Relaxed point defects in La4Er2O9 (C2/m)

Each is one defect in a periodic cell, named by the atoms that it adds and removes. Nearby atoms may have rearranged, and its site needn't be the most stable one. Unless it was free, the lattice is the bulk crystal's, which may come from another functional.

One interstitial H atom (Er10HLa20O45, charge +1), loosely relaxed in r2SCAN:
76
Lattice="-5.6528 1.8079 -8.7569 1.7335 -7.2316 -8.8634 -7.3863 -9.0395 0.1065" pbc="T T T"
Er -4.581 -5.44 -16.043
O -9.973 -14.468 -15.074
O -10.018 -10.846 -15.088
O -4.963 -7.22 -14.705
O -4.961 -3.637 -14.696
O -7.728 -12.656 -14.174
O -7.72 -9.044 -14.165
La -2.803 -7.233 -13.282
La -10.177 -12.671 -13.176
La -10.177 -9.038 -13.178
La -6.772 -10.869 -13.059
La -6.708 -7.299 -13.007
O -1.843 -5.434 -12.16
O -9.223 -10.848 -12.075
O -9.19 -7.195 -12.122
O -4.605 -10.889 -11.643
O -4.613 -7.257 -11.633
O -4.609 -3.58 -11.632
O -11.977 -9.037 -11.517
O -6.944 -9.041 -11.182
O -6.934 -5.412 -11.232
O -6.96 -12.677 -11.13
Er -4.918 -9.112 -10.377
Er -4.922 -5.411 -10.376
Er -4.922 -12.664 -10.342
Er -4.889 -1.793 -10.336
La -0.8 -9.014 -9.959
La -0.805 -5.429 -9.963
La -8.178 -10.861 -9.89
La -8.194 -7.225 -9.904
La -8.192 -3.597 -9.888
O -3.073 -12.643 -9.16
O -3.088 -9.053 -9.187
O -3.087 -5.396 -9.188
O -10.44 -7.233 -9.051
O -3.06 -1.809 -9.138
O -5.657 -10.814 -8.768
O -5.648 -7.155 -8.761
O -5.648 -14.508 -8.724
O -5.676 -3.614 -8.734
O -5.65 0.061 -8.733
O -8.246 -5.416 -8.358
O -8.235 -12.659 -8.316
O -8.234 -9.028 -8.347
O -0.92 -7.225 -8.278
O -8.241 -1.794 -8.33
La -3.349 -7.225 -7.733
La -3.123 -10.841 -7.582
La -3.115 -3.615 -7.581
La -10.487 -9.043 -7.471
La -10.502 -5.416 -7.487
Er -6.418 -12.683 -7.092
Er -6.451 -9.076 -7.091
Er -6.437 -5.394 -7.13
Er -6.411 -1.812 -7.108
H -1.321 -7.22 -6.388
O -4.389 -9.017 -6.342
O -4.384 -5.436 -6.329
O -4.362 -1.816 -6.323
O -6.702 -10.863 -5.834
O -6.718 -7.228 -5.849
O -6.702 -3.601 -5.839
O -1.919 -7.225 -5.606
O -2.06 -3.613 -5.4
O -9.44 -9.046 -5.299
La -4.602 -7.229 -4.431
La -4.518 -3.624 -4.418
La -1.115 -1.799 -4.272
La -8.52 -7.223 -4.177
La -1.061 -5.353 -4.237
O -3.526 -5.457 -3.361
O -3.566 -1.813 -3.3
O -6.337 -7.232 -2.776
O -1.28 -3.598 -2.382
O -1.3 0.005 -2.351
Er -6.63 -9.045 -1.482

One interstitial H atom (Er10HLa20O45, charge -1), loosely relaxed in r2SCAN:
76
Lattice="-5.6528 1.8079 -8.7569 1.7335 -7.2316 -8.8634 -7.3863 -9.0395 0.1065" pbc="T T T"
Er -5.04 -5.442 -15.575
O -2.818 -5.413 -15.232
O -10 -10.796 -15.137
O -4.99 -7.48 -14.71
O -7.837 -12.714 -14.161
O -7.718 -9.072 -14.17
La -10.284 -12.639 -13.256
La -2.894 -7.253 -13.331
La -10.176 -9.012 -13.191
H -4.791 -5.427 -13.192
La -6.796 -10.884 -13.071
La -6.685 -7.251 -13.014
O -9.239 -10.822 -12.101
O -9.132 -7.181 -12.108
O -2.368 -5.41 -11.907
O -4.612 -10.89 -11.654
O -4.593 -3.367 -11.669
O -4.583 -7.472 -11.633
O -6.977 -12.689 -11.213
O -6.968 -9.091 -11.128
O -6.765 -5.433 -11.143
Er -4.541 -5.407 -10.802
Er -4.909 -12.705 -10.358
Er -4.927 -9.139 -10.299
Er -4.922 -1.666 -10.35
La -0.79 -9.039 -10.016
La -0.831 -5.398 -10.007
La -8.252 -10.829 -9.916
La -8.138 -7.236 -9.881
La -8.104 -3.649 -9.903
O -3.028 -12.656 -9.194
O -3.042 -9.06 -9.149
O -10.477 -7.208 -9.082
O -3.136 -5.447 -9.129
O -3.09 -1.782 -9.146
O -5.626 -0.023 -8.883
O -5.611 -14.243 -8.845
O -5.663 -10.833 -8.745
O -5.708 -7.439 -8.658
O -5.686 -3.556 -8.647
O -0.796 -7.203 -8.489
O -8.275 -12.635 -8.361
O -8.226 -1.83 -8.364
O -8.291 -9.036 -8.316
O -8.223 -5.444 -8.324
La -3.063 -10.864 -7.592
La -3.099 -7.256 -7.612
La -3.144 -3.613 -7.601
La -10.601 -9.005 -7.5
La -10.565 -5.419 -7.526
Er -6.388 -12.56 -7.213
Er -6.401 -9.01 -7.163
Er -6.323 -5.46 -7.226
Er -6.409 -1.971 -7.142
O -4.337 -9.012 -6.295
O -4.314 -5.508 -6.316
O -4.362 -1.85 -6.347
O 0.651 -5.186 -5.986
O -6.706 -10.809 -5.85
O -6.707 -7.221 -5.841
O -6.693 -3.741 -5.847
O -1.566 -7.249 -5.71
O -2.115 -3.602 -5.408
O -9.555 -8.971 -5.298
La -4.583 -7.249 -4.41
La -4.506 -3.646 -4.4
La -1.159 -1.783 -4.352
La -1.039 -5.407 -4.289
La -8.466 -7.222 -4.24
O -3.501 -5.498 -3.347
O -3.556 -1.823 -3.344
O -6.358 -10.737 -2.799
O -6.342 -7.245 -2.811
O -1.312 -3.576 -2.406
O -1.35 0.084 -2.441
Er -6.729 -9.032 -1.417

One interstitial H atom (Er10HLa20O45, atomic moments summing to 0.5 μB), relaxed in r2SCAN:
76
Lattice="-5.6528 1.8079 -8.7569 1.7335 -7.2316 -8.8634 -7.3863 -9.0395 0.1065" pbc="T T T"
Er -4.577 -5.393 -16.066
O -9.971 -14.448 -15.085
O -10.021 -10.847 -15.084
O -4.989 -7.11 -14.739
O -7.723 -12.66 -14.17
O -7.721 -9.045 -14.187
La -2.848 -7.256 -13.275
La -10.169 -12.659 -13.174
La -10.162 -9.045 -13.177
La -6.721 -10.847 -13.06
La -6.656 -7.326 -13.009
O -1.837 -5.426 -12.171
O -9.205 -10.84 -12.073
O -9.186 -7.207 -12.118
O -4.581 -11.007 -11.62
O -4.587 -7.139 -11.588
O -4.617 -3.55 -11.641
O -11.977 -9.04 -11.527
O -6.947 -5.39 -11.213
O -6.966 -12.694 -11.119
O -6.922 -9.048 -11.127
Er -4.839 -9.113 -10.52
Er -4.938 -5.35 -10.352
Er -4.928 -12.718 -10.308
Er -4.907 -1.785 -10.311
La -0.795 -9.018 -9.957
La -0.823 -5.432 -9.977
La -8.173 -10.857 -9.886
La -8.173 -7.223 -9.907
La -8.198 -3.596 -9.888
O -3.099 -9.061 -9.203
O -3.088 -5.379 -9.18
O -3.062 -12.653 -9.148
O -10.434 -7.225 -9.056
O -3.061 -1.801 -9.143
O -5.666 -3.604 -8.756
O -5.64 0.095 -8.761
O -5.651 -14.478 -8.731
O -5.668 -10.863 -8.736
O -5.66 -7.125 -8.739
O -8.242 -5.418 -8.359
O -8.245 -12.662 -8.312
O -8.235 -9.027 -8.336
O -0.922 -7.224 -8.305
O -8.233 -1.791 -8.312
La -3.345 -7.228 -7.748
La -3.135 -10.845 -7.591
La -3.132 -3.605 -7.573
La -10.496 -9.034 -7.475
La -10.479 -5.416 -7.477
Er -6.422 -12.665 -7.096
Er -6.435 -9.091 -7.115
Er -6.427 -5.462 -7.142
Er -6.473 -1.819 -6.99
H -1.313 -7.264 -6.359
O -4.389 -1.801 -6.352
O -4.379 -9.02 -6.35
O -4.368 -5.457 -6.339
O 0.682 -5.428 -5.94
O -6.716 -3.713 -5.871
O -6.703 -10.855 -5.827
O -6.714 -7.262 -5.843
O -1.936 -7.243 -5.6
O -2.063 -3.599 -5.4
O -9.461 -9.054 -5.298
La -4.577 -7.223 -4.425
La -4.571 -3.603 -4.422
La -1.13 -1.791 -4.27
La -8.53 -7.231 -4.181
La -1.084 -5.359 -4.245
O -3.515 -5.451 -3.37
O -3.58 -1.816 -3.274
O -6.333 -7.254 -2.784
O -1.289 -3.594 -2.381
O -1.295 0.001 -2.356
Er -6.618 -9.064 -1.494
